Relaxed crystal structures

K2Th2S5 (Cmce), relaxed in r2SCAN+rVV10:
{"group": "Cmce", "cell": {"a": 15.236, "b": 7.846, "c": 7.852}, "sites": [["K", "8d", 0.2062, 0, 0], ["Th", "8f", 0, 0.1643, 0.3357], ["S", "4a", 0, 0, 0], ["S", "16g", 0.1155, 0.1452, 0.6449]]}

Cs2Th2S5 (Cmce), relaxed in r2SCAN+rVV10:
{"group": "Cmce", "cell": {"a": 16.712, "b": 7.899, "c": 7.905}, "sites": [["Cs", "8d", 0.2089, 0, 0], ["Th", "8f", 0, 0.1652, 0.3347], ["S", "4a", 0, 0, 0], ["S", "16g", 0.1044, 0.1436, 0.6434]]}

Cs2Re2S5 (R-3c), relaxed in r2SCAN+rVV10:
{"group": "R-3c", "cell": {"a": 13.795, "c": 28.191}, "sites": [["Cs", "36f", 0.0274, 0.2085, 0.1784], ["Re", "36f", 0.0115, 0.1145, 0.5377], ["S", "6a", 0, 0, 0.25], ["S", "12c", 0, 0, 0.104], ["S", "36f", 0.0213, 0.212, 0.4651], ["S", "36f", 0.0174, 0.2505, 0.5953]]}

Cs2Re2S5 (R-3c), relaxed in rev-vdW-DF2:
{"group": "R-3c", "cell": {"a": 13.819, "c": 28.255}, "sites": [["Cs", "36f", 0.0299, 0.2089, 0.1782], ["Re", "36f", 0.0107, 0.1147, 0.5378], ["S", "6a", 0, 0, 0.25], ["S", "12c", 0, 0, 0.1042], ["S", "36f", 0.0198, 0.2118, 0.465], ["S", "36f", 0.015, 0.2497, 0.5955]]}

Li2B2S5 (C2/c), relaxed in r2SCAN+rVV10:
{"group": "C2/c", "cell": {"a": 9.963, "b": 5.048, "c": 11.618, "beta": 110.46}, "sites": [["Li", "8f", 0.1263, 0.0209, 0.4373], ["B", "8f", 0.1411, 0.4416, 0.7082], ["S", "4e", 0, 0.756, 0.25], ["S", "8f", 0.0624, 0.3534, 0.0586], ["S", "8f", 0.2424, 0.3196, 0.3367]]}
